Relaxed structures: P63/mcm Zr5Si3(10-10) on F-43m ScPtSb(110)

2 cells of Zr5Si3(10-10) on 3 of ScPtSb(110), with [1-210] along [1-1-2]; the film is strained by −1.1% and −2.8% in the plane and +1.3% along its normal. The learned potential PET-MAD placed the film on the substrate, for up to three pairs of terminations. DFT then relaxed up to 6 Å on each side of the interface, with the rest of the substrate held and the rest of the film rigid, and the same atoms of each slab alone.

The interface (30 Pt, 30 Sb, 30 Sc, 24 Si and 40 Zr atoms), relaxed in r2SCAN+rVV10:
154
Lattice="4.482 6.3384 0 -8.9639 6.3384 0 0 0 48" pbc="T T F"
Sb -6.72 6.236 6.688
Sb -2.238 6.236 6.688
Sb 2.244 6.236 6.688
Pt 0.001 1.497 7.05
Sc -2.238 3.084 6.967
Pt -4.481 7.836 7.05
Pt 0.001 7.836 7.05
Sc -6.72 9.422 6.967
Sc -2.238 9.422 6.967
Sb -4.482 3.183 9.119
Sb 0 3.183 9.119
Pt -2.244 4.739 9.116
Pt 2.238 4.739 9.116
Sc -4.481 6.318 9.1
Sc 0.001 6.318 9.1
Sb -4.482 9.521 9.119
Pt -2.244 11.078 9.116
Sc -4.481 12.657 9.1
Pt 0 1.585 11.352
Sc -2.241 3.169 11.352
Sc 2.241 3.169 11.352
Sb -6.723 6.338 11.352
Sb -2.241 6.338 11.352
Sb 2.241 6.338 11.352
Pt -4.482 7.923 11.352
Pt 0 7.923 11.352
Sc -2.241 9.508 11.352
Sc 0 0 13.593
Sb -4.482 3.169 13.593
Sb 0 3.169 13.593
Pt -6.723 4.754 13.593
Pt -2.241 4.754 13.593
Pt 2.241 4.754 13.593
Sc -4.482 6.338 13.593
Sc 0 6.338 13.593
Sb -4.482 9.508 13.593
Pt 0 1.585 15.834
Sc -2.241 3.169 15.834
Sc 2.241 3.169 15.834
Sb -6.723 6.338 15.834
Sb -2.241 6.338 15.834
Sb 2.241 6.338 15.834
Pt -4.482 7.923 15.834
Pt 0 7.923 15.834
Sc -2.241 9.508 15.834
Sc 0 0 18.075
Sb -4.482 3.169 18.075
Sb 0 3.169 18.075
Pt -6.723 4.754 18.075
Pt -2.241 4.754 18.075
Pt 2.241 4.754 18.075
Sc -4.482 6.338 18.075
Sc 0 6.338 18.075
Sb -4.482 9.508 18.075
Pt 0 1.585 20.316
Sc -2.241 3.169 20.316
Sc 2.241 3.169 20.316
Sb -6.723 6.338 20.316
Sb -2.241 6.338 20.316
Sb 2.241 6.338 20.316
Pt -4.482 7.923 20.316
Pt 0 7.923 20.316
Sc -2.241 9.508 20.316
Sb -4.467 3.196 22.525
Sc -0.004 6.348 22.533
Sc 4.473 6.326 22.548
Pt -2.247 11.085 22.53
Sb -0.001 3.166 22.556
Pt 2.235 4.723 22.557
Pt -2.225 4.758 22.567
Sc -4.47 6.34 22.559
Sb -4.494 9.495 22.566
Pt -0.018 1.572 24.749
Pt 0.018 7.983 24.702
Sc -2.152 3.23 24.842
Sb -6.696 6.345 24.751
Sb 2.136 6.314 24.76
Sb -2.185 6.361 24.824
Pt -4.471 7.921 24.795
Sc -2.264 9.518 24.765
Sc 2.201 3.163 24.875
Sc -4.606 12.236 26.622
Sb -4.396 3.335 26.817
Pt -6.734 4.822 27.015
Sc -4.427 6.282 27.126
Pt 1.986 4.803 27.194
Pt -2.018 5.005 27.216
Sc 0.06 6.738 27.198
Sb -4.471 9.303 27.16
Sb -0.127 2.417 27.48
Zr -7.29 6.502 29.236
Zr -1.768 9.595 29.212
Zr -2.72 3.235 29.254
Zr 2.783 6.451 29.355
Zr 2.246 3.288 29.528
Zr 0.001 4.796 29.639
Zr -2.247 6.371 29.735
Zr -4.485 8.06 29.884
Si -4.757 5.305 30.137
Si 0.224 7.549 30.079
Si -4.302 10.823 30.228
Si -0.199 2.162 30.382
Si -1.96 4.378 31.7
Si 2.001 5.241 31.691
Si -6.518 7.614 31.698
Si -2.484 8.427 31.715
Zr -2.266 1.659 32.12
Zr -4.489 3.246 32.07
Zr -6.731 4.844 32.072
Zr -0.002 0.106 32.165
Zr -0.558 6.437 32.641
Zr -3.943 6.398 32.663
Zr -5.029 9.596 32.692
Zr 0.563 3.282 32.763
Si -0.646 1.567 34.43
Zr -2.235 4.068 34.431
Si -5.128 4.736 34.43
Zr 2.213 5.606 34.43
Zr -6.717 7.237 34.431
Si 0.622 8.108 34.43
Zr -2.269 8.775 34.43
Si -3.86 11.277 34.43
Zr 0.535 3.234 36.22
Zr -3.947 6.403 36.22
Zr -0.558 6.441 36.22
Zr -5.04 9.611 36.22
Zr -0.01 0.084 36.752
Zr -2.252 1.668 36.752
Zr -4.492 3.253 36.752
Zr -6.734 4.837 36.752
Si -2.004 4.393 37.148
Si 1.983 5.279 37.147
Si -6.486 7.562 37.148
Si -2.499 8.449 37.147
Si -0.263 2.102 38.704
Si -4.745 5.271 38.704
Si 0.241 7.571 38.705
Si -4.241 10.74 38.705
Zr 2.231 3.252 39.064
Zr -0.011 4.835 39.064
Zr -2.251 6.421 39.064
Zr -4.493 8.005 39.064
Zr -2.8 3.271 39.669
Zr -7.282 6.44 39.669
Zr 2.775 6.402 39.671
Zr -1.707 9.571 39.671
Zr 0.019 2.509 41.325
Zr -4.463 5.678 41.325
Zr -0.047 7.164 41.325
Zr -4.529 10.333 41.325
Si 1.595 4.73 41.365
Si -1.62 4.944 41.365
Si -2.887 7.899 41.365
Si -6.102 8.113 41.365

The strained slab of P63/mcm Zr5Si3(10-10) alone (24 Si and 40 Zr atoms), relaxed in r2SCAN+rVV10:
64
Lattice="4.482 6.3384 0 -8.9639 6.3384 0 0 0 25.6" pbc="T T F"
Zr -2.752 3.327 6.785
Zr 2.714 6.314 6.785
Zr -7.234 6.497 6.785
Zr -1.768 9.483 6.785
Zr 2.222 3.236 7.2
Zr -0.019 4.821 7.202
Zr -2.26 6.405 7.2
Zr -4.501 7.99 7.202
Si -0.281 2.07 7.576
Si -4.763 5.239 7.576
Si 0.243 7.572 7.577
Si -4.239 10.741 7.577
Si -2.002 4.394 9.177
Si 1.965 5.248 9.177
Si -6.484 7.563 9.177
Si -2.517 8.417 9.177
Zr -0.019 0.067 9.56
Zr -2.26 1.652 9.558
Zr -4.5 3.237 9.56
Zr -6.742 4.821 9.558
Zr 0.522 3.209 10.103
Zr -3.96 6.379 10.103
Zr -0.56 6.432 10.103
Zr -5.042 9.601 10.103
Si -0.654 1.55 11.878
Zr -2.242 4.052 11.878
Si -5.136 4.719 11.878
Zr 2.206 5.59 11.878
Zr -6.724 7.221 11.878
Si 0.614 8.092 11.877
Zr -2.276 8.759 11.878
Si -3.867 11.261 11.877
Zr 0.528 3.218 13.668
Zr -3.954 6.387 13.668
Zr -0.565 6.425 13.668
Zr -5.047 9.594 13.668
Zr -0.018 0.068 14.2
Zr -2.26 1.652 14.2
Zr -4.5 3.237 14.2
Zr -6.742 4.821 14.2
Si -2.011 4.377 14.595
Si 1.976 5.263 14.595
Si -6.493 7.546 14.595
Si -2.506 8.432 14.595
Si -0.27 2.085 16.152
Si -4.752 5.254 16.152
Si 0.234 7.554 16.152
Si -4.248 10.723 16.152
Zr 2.224 3.235 16.512
Zr -0.018 4.819 16.512
Zr -2.258 6.404 16.512
Zr -4.5 7.988 16.512
Zr -2.807 3.255 17.117
Zr -7.289 6.424 17.117
Zr 2.767 6.385 17.119
Zr -1.714 9.554 17.119
Zr 0.012 2.493 18.773
Si 1.588 4.714 18.813
Si -1.627 4.928 18.813
Zr -4.47 5.662 18.773
Zr -0.054 7.148 18.773
Si -2.894 7.883 18.813
Si -6.109 8.097 18.813
Zr -4.537 10.317 18.773

The interface (30 Pt, 30 Sb, 30 Sc, 24 Si and 40 Zr atoms), relaxed in r2SCAN+rVV10:
154
Lattice="4.482 6.3384 0 -8.9639 6.3384 0 0 0 48" pbc="T T F"
Sb -6.72 6.236 6.644
Sb -2.238 6.236 6.644
Sb 2.244 6.236 6.644
Sc -2.238 3.084 6.923
Sc -6.72 9.422 6.923
Sc -2.238 9.422 6.923
Pt 0.001 1.497 7.006
Pt -4.481 7.836 7.006
Pt 0.001 7.836 7.006
Sb -4.482 3.183 9.075
Sb 0 3.183 9.075
Pt -2.244 4.739 9.072
Pt 2.238 4.739 9.072
Sc -4.481 6.318 9.056
Sc 0.001 6.318 9.056
Sb -4.482 9.521 9.075
Pt -2.244 11.078 9.072
Sc -4.481 12.657 9.056
Pt 0 1.585 11.308
Sc -2.241 3.169 11.308
Sc 2.241 3.169 11.308
Sb -6.723 6.338 11.308
Sb -2.241 6.338 11.308
Sb 2.241 6.338 11.308
Pt -4.482 7.923 11.308
Pt 0 7.923 11.308
Sc -2.241 9.508 11.308
Sc 0 0 13.549
Sb -4.482 3.169 13.549
Sb 0 3.169 13.549
Pt -6.723 4.754 13.549
Pt -2.241 4.754 13.549
Pt 2.241 4.754 13.549
Sc -4.482 6.338 13.549
Sc 0 6.338 13.549
Sb -4.482 9.508 13.549
Pt 0 1.585 15.79
Sc -2.241 3.169 15.79
Sc 2.241 3.169 15.79
Sb -6.723 6.338 15.79
Sb -2.241 6.338 15.79
Sb 2.241 6.338 15.79
Pt -4.482 7.923 15.79
Pt 0 7.923 15.79
Sc -2.241 9.508 15.79
Sc 0 0 18.031
Sb -4.482 3.169 18.031
Sb 0 3.169 18.031
Pt -6.723 4.754 18.031
Pt -2.241 4.754 18.031
Pt 2.241 4.754 18.031
Sc -4.482 6.338 18.031
Sc 0 6.338 18.031
Sb -4.482 9.508 18.031
Pt 0 1.585 20.271
Sc -2.241 3.169 20.271
Sc 2.241 3.169 20.271
Sb -6.723 6.338 20.271
Sb -2.241 6.338 20.271
Sb 2.241 6.338 20.271
Pt -4.482 7.923 20.271
Pt 0 7.923 20.271
Sc -2.241 9.508 20.271
Sb 0.006 3.162 22.507
Pt -2.239 4.743 22.489
Pt 2.244 4.742 22.535
Pt -6.711 4.755 22.511
Sc -4.478 6.341 22.498
Sc 0.008 6.317 22.495
Sb -4.478 9.523 22.497
Sb 0.006 9.501 22.498
Sc -4.48 12.667 22.511
Pt 0.012 1.56 24.703
Sc -2.242 3.125 24.707
Sb -2.238 6.317 24.712
Pt 0.012 7.873 24.683
Pt -4.474 7.952 24.679
Sc -2.209 9.507 24.728
Sc 2.237 3.164 24.808
Sb -6.703 6.334 24.762
Sb 2.247 6.278 24.821
Pt -2.304 4.716 26.916
Sc -4.41 6.423 26.902
Sb -0.039 3.12 27.01
Pt -6.641 4.837 27.049
Sc -0.035 6.324 26.982
Sc 4.465 6.346 26.98
Sb -4.373 9.446 27.033
Sb -0.014 9.351 27.004
Pt 2.279 4.664 27.273
Si 2.099 6.74 28.917
Si -2.091 6.101 28.951
Si -6.547 9.16 29.023
Si -2.466 10.004 29.138
Zr -2.219 3.203 29.276
Zr -6.735 6.437 29.424
Zr -4.49 4.826 29.458
Zr 0.008 1.631 29.591
Zr 0.476 4.789 29.832
Zr -4.031 7.97 29.785
Zr -0.442 8.004 29.769
Zr -5.009 11.212 29.93
Si -0.698 3.181 31.713
Si -3.785 3.294 31.67
Zr -2.215 5.66 31.691
Si -5.113 6.342 31.709
Zr 2.223 7.094 31.698
Zr -6.683 8.9 31.716
Zr -2.242 10.323 31.744
Si -8.282 6.474 31.766
Zr 0.555 4.798 33.495
Zr -3.925 7.98 33.493
Zr -0.521 8.01 33.481
Zr -5.006 11.177 33.522
Zr 0.017 1.651 34.023
Zr -2.224 3.236 34.024
Zr -4.465 4.82 34.023
Zr -6.706 6.405 34.024
Si -1.975 5.971 34.429
Si 2.005 6.842 34.429
Si -6.457 9.14 34.429
Si -2.477 10.011 34.429
Si -0.235 3.671 35.976
Si -4.717 6.841 35.976
Si 0.268 9.14 35.976
Si -4.215 12.309 35.976
Zr 2.257 4.821 36.382
Zr 0.016 6.405 36.38
Zr -2.225 7.99 36.382
Zr -4.466 9.574 36.38
Zr -1.682 1.631 36.904
Zr -6.164 4.8 36.904
Zr -2.771 4.843 36.908
Zr -7.253 8.012 36.908
Zr -0.019 3.978 38.661
Si 1.633 6.318 38.723
Si -1.601 6.491 38.724
Zr -4.501 7.147 38.661
Zr 0.049 8.833 38.658
Si -2.849 9.487 38.723
Si -6.083 9.661 38.724
Zr -4.433 12.002 38.658
Zr -1.68 1.634 40.541
Zr -6.162 4.803 40.541
Zr -2.771 4.85 40.554
Zr -7.253 8.019 40.554
Zr 2.253 4.824 41.018
Zr 0.02 6.407 41.022
Zr -2.229 7.993 41.018
Zr -4.462 9.576 41.022
Si -0.228 3.693 41.381
Si -4.71 6.862 41.381
Si 0.254 9.127 41.376
Si -4.228 12.296 41.376

The strained slab of P63/mcm Zr5Si3(10-10) alone (24 Si and 40 Zr atoms), relaxed in r2SCAN+rVV10:
64
Lattice="4.482 6.3384 0 -8.9639 6.3384 0 0 0 25.6" pbc="T T F"
Si -1.972 5.934 6.611
Si 2.037 6.847 6.61
Si -6.454 9.103 6.611
Si -2.445 10.017 6.61
Zr 0.031 1.637 6.99
Zr -2.208 3.22 6.986
Zr -4.451 4.806 6.989
Zr -6.69 6.39 6.985
Zr 0.581 4.79 7.488
Zr -3.901 7.959 7.488
Zr -0.516 7.993 7.486
Zr -4.998 11.162 7.485
Si -0.589 3.139 9.284
Si -3.829 3.305 9.283
Zr -2.191 5.625 9.328
Si -5.071 6.309 9.284
Si -8.31 6.474 9.283
Zr 2.255 7.157 9.329
Zr -6.673 8.795 9.329
Zr -2.227 10.326 9.329
Zr 0.574 4.782 11.093
Zr -3.908 7.951 11.093
Zr -0.511 8 11.092
Zr -4.993 11.169 11.092
Zr 0.032 1.636 11.62
Zr -2.209 3.221 11.621
Zr -4.45 4.806 11.62
Zr -6.691 6.391 11.621
Si -1.959 5.956 12.026
Si 2.021 6.827 12.026
Si -6.441 9.126 12.026
Si -2.461 9.996 12.026
Si -0.22 3.657 13.573
Si -4.702 6.826 13.573
Si 0.283 9.125 13.573
Si -4.199 12.294 13.573
Zr 2.272 4.806 13.979
Zr 0.031 6.39 13.977
Zr -2.21 7.975 13.979
Zr -4.451 9.56 13.977
Zr -1.667 1.617 14.501
Zr -6.149 4.786 14.501
Zr -2.756 4.828 14.504
Zr -7.238 7.997 14.504
Zr -0.004 3.963 16.258
Si 1.648 6.304 16.319
Si -1.586 6.477 16.321
Zr -4.486 7.132 16.258
Zr 0.064 8.819 16.255
Si -2.833 9.473 16.319
Si -6.068 9.646 16.321
Zr -4.418 11.988 16.255
Zr -1.665 1.62 18.138
Zr -6.146 4.789 18.138
Zr -2.756 4.835 18.151
Zr -7.237 8.005 18.151
Zr 2.268 4.809 18.614
Zr 0.035 6.393 18.619
Zr -2.214 7.979 18.614
Zr -4.447 9.562 18.619
Si -0.213 3.678 18.978
Si -4.695 6.847 18.978
Si 0.269 9.113 18.973
Si -4.213 12.282 18.973

The interface (30 Pt, 30 Sb, 30 Sc, 24 Si and 40 Zr atoms), relaxed in r2SCAN+rVV10:
154
Lattice="4.482 6.3384 0 -8.9639 6.3384 0 0 0 48" pbc="T T F"
Sb -6.72 6.236 6.669
Sb -2.238 6.236 6.669
Sb 2.244 6.236 6.669
Sc -2.238 3.084 6.949
Sc -6.72 9.422 6.949
Sc -2.238 9.422 6.949
Pt 0.001 1.497 7.032
Pt -4.481 7.836 7.032
Pt 0.001 7.836 7.032
Sb -4.482 3.183 9.101
Sb 0 3.183 9.101
Pt -2.244 4.739 9.098
Pt 2.238 4.739 9.098
Sc -4.481 6.318 9.082
Sc 0.001 6.318 9.082
Sb -4.482 9.521 9.101
Pt -2.244 11.078 9.098
Sc -4.481 12.657 9.082
Pt 0 1.585 11.333
Sc -2.241 3.169 11.333
Sc 2.241 3.169 11.333
Sb -6.723 6.338 11.333
Sb -2.241 6.338 11.333
Sb 2.241 6.338 11.333
Pt -4.482 7.923 11.333
Pt 0 7.923 11.333
Sc -2.241 9.508 11.333
Sc 0 0 13.574
Sb -4.482 3.169 13.574
Sb 0 3.169 13.574
Pt -6.723 4.754 13.574
Pt -2.241 4.754 13.574
Pt 2.241 4.754 13.574
Sc -4.482 6.338 13.574
Sc 0 6.338 13.574
Sb -4.482 9.508 13.574
Pt 0 1.585 15.815
Sc -2.241 3.169 15.815
Sc 2.241 3.169 15.815
Sb -6.723 6.338 15.815
Sb -2.241 6.338 15.815
Sb 2.241 6.338 15.815
Pt -4.482 7.923 15.815
Pt 0 7.923 15.815
Sc -2.241 9.508 15.815
Sc 0 0 18.056
Sb -4.482 3.169 18.056
Sb 0 3.169 18.056
Pt -6.723 4.754 18.056
Pt -2.241 4.754 18.056
Pt 2.241 4.754 18.056
Sc -4.482 6.338 18.056
Sc 0 6.338 18.056
Sb -4.482 9.508 18.056
Pt 0 1.585 20.297
Sc -2.241 3.169 20.297
Sc 2.241 3.169 20.297
Sb -6.723 6.338 20.297
Sb -2.241 6.338 20.297
Sb 2.241 6.338 20.297
Pt -4.482 7.923 20.297
Pt 0 7.923 20.297
Sc -2.241 9.508 20.297
Sb -4.482 3.178 22.531
Sb -0.009 3.181 22.534
Pt -6.722 4.759 22.549
Pt 2.247 4.752 22.486
Sc -0.01 6.34 22.527
Sc -8.95 6.351 22.535
Sb -4.473 9.507 22.522
Pt -2.245 4.758 22.572
Sc -4.483 6.334 22.552
Sb 2.266 6.416 24.65
Pt -4.499 7.914 24.748
Pt 0.013 7.95 24.732
Sc -6.699 9.514 24.702
Pt 0.019 1.621 24.77
Sb -6.765 6.321 24.821
Sc -2.24 9.471 24.763
Sc -2.267 3.221 24.861
Sb -2.224 6.345 24.851
Pt 2.292 4.87 26.772
Sb 0.065 3.254 26.942
Sc -4.576 6.417 27.042
Sb -4.492 9.543 27.018
Pt -2.281 11.059 27.025
Sc 0.186 6.456 27.06
Sb -0.06 9.443 27.088
Sc -0.06 0.095 27.188
Pt -2.194 4.951 27.237
Si 0.632 2.046 29.285
Zr -2.246 2.808 29.275
Zr -2.11 7.849 29.259
Si -5.106 8.251 29.269
Zr 2.266 4.453 29.369
Si -0.817 5.289 29.376
Si -3.55 5.427 29.366
Zr -6.718 6.024 29.387
Zr -4.954 3.758 31.046
Zr -3.898 10.037 31.042
Zr -0.551 0.5 31.067
Zr 0.578 6.833 31.064
Zr 0.01 3.678 31.509
Zr -4.421 6.902 31.593
Zr -6.687 8.448 31.584
Zr -2.197 5.309 31.689
Si -2.463 2.544 31.995
Si 2.498 4.836 32.043
Si -1.929 8.047 31.983
Si -6.925 5.717 32.057
Si 0.283 1.678 33.54
Si -4.708 8.901 33.547
Si -4.224 4.856 33.562
Si -0.181 5.704 33.56
Zr 2.275 6.875 33.978
Zr 0.039 8.455 33.967
Zr -2.211 10.029 33.97
Zr -4.455 11.622 33.974
Zr -1.66 3.681 34.495
Zr 1.727 3.72 34.494
Zr -6.142 6.85 34.495
Zr -2.755 6.89 34.494
Zr 0.05 1.347 36.285
Si -2.843 2.015 36.285
Zr -4.431 4.516 36.285
Si -7.325 5.184 36.285
Si 2.907 5.387 36.284
Zr 0.017 6.054 36.284
Si -1.575 8.556 36.284
Zr -4.465 9.223 36.284
Zr -1.668 3.672 38.066
Zr 1.731 3.727 38.06
Zr -6.15 6.841 38.066
Zr -2.751 6.896 38.06
Zr 2.274 6.869 38.617
Zr 0.034 8.454 38.617
Zr -2.208 10.039 38.617
Zr -4.448 11.623 38.617
Si 0.297 1.694 38.993
Si -4.185 4.864 38.993
Si -0.23 5.706 38.992
Si -4.712 8.876 38.992
Si -2.462 2.544 40.606
Si 2.526 4.851 40.599
Si -6.944 5.713 40.606
Si -1.956 8.02 40.599
Zr 0.033 3.7 40.955
Zr -2.21 5.282 40.954
Zr -4.449 6.869 40.955
Zr -6.692 8.451 40.954
Zr -0.489 0.58 41.38
Zr -4.971 3.749 41.38
Zr 0.549 6.816 41.383
Zr -3.933 9.986 41.383

The strained slab of P63/mcm Zr5Si3(10-10) alone (24 Si and 40 Zr atoms), relaxed in r2SCAN+rVV10:
64
Lattice="4.482 6.3384 0 -8.9639 6.3384 0 0 0 25.6" pbc="T T F"
Si 0.703 1.915 6.743
Si -0.614 4.818 6.743
Si -3.779 5.083 6.743
Si -5.096 7.988 6.743
Zr -2.191 2.578 6.8
Zr 2.28 4.155 6.8
Zr -6.673 5.748 6.8
Zr -2.202 7.324 6.8
Zr 0.586 6.509 8.473
Zr 3.986 6.563 8.473
Zr -3.896 9.678 8.473
Zr -0.495 9.732 8.473
Zr 0.045 3.367 9.047
Zr -2.196 4.951 9.05
Zr -4.437 6.536 9.047
Zr -6.678 8.12 9.049
Si -2.453 2.21 9.437
Si 2.543 4.524 9.436
Si -6.935 5.379 9.437
Si -1.939 7.693 9.436
Si 0.293 1.341 10.991
Si -4.189 4.511 10.991
Si -0.203 5.393 10.991
Si -4.685 8.562 10.991
Zr 2.286 6.536 11.402
Zr 0.045 8.121 11.401
Zr -2.196 9.706 11.402
Zr -4.437 11.29 11.401
Zr -1.648 3.347 11.929
Zr 1.739 3.387 11.927
Zr -6.13 6.516 11.929
Zr -2.743 6.556 11.927
Zr 0.062 1.013 13.719
Zr -4.42 4.182 13.719
Si 2.919 5.053 13.718
Zr 0.029 5.721 13.718
Si 1.651 8.019 13.719
Si -1.563 8.223 13.718
Zr -4.453 8.89 13.718
Si -2.831 11.188 13.719
Zr -1.657 3.338 15.499
Zr 1.743 3.393 15.494
Zr -6.138 6.507 15.499
Zr -2.739 6.562 15.494
Zr 2.286 6.536 16.05
Zr 0.045 8.12 16.051
Zr -2.196 9.705 16.05
Zr -4.436 11.289 16.051
Si 0.308 1.361 16.427
Si -4.173 4.53 16.427
Si -0.218 5.373 16.426
Si -4.7 8.542 16.426
Si -2.45 2.21 18.04
Si 2.538 4.517 18.032
Si -6.932 5.379 18.04
Si -1.944 7.686 18.032
Zr 0.045 3.366 18.388
Zr -2.198 4.948 18.388
Zr -4.437 6.536 18.388
Zr -6.68 8.117 18.388
Zr 0.561 6.483 18.817
Zr 4.004 6.585 18.814
Zr -3.921 9.652 18.817
Zr -0.478 9.754 18.814
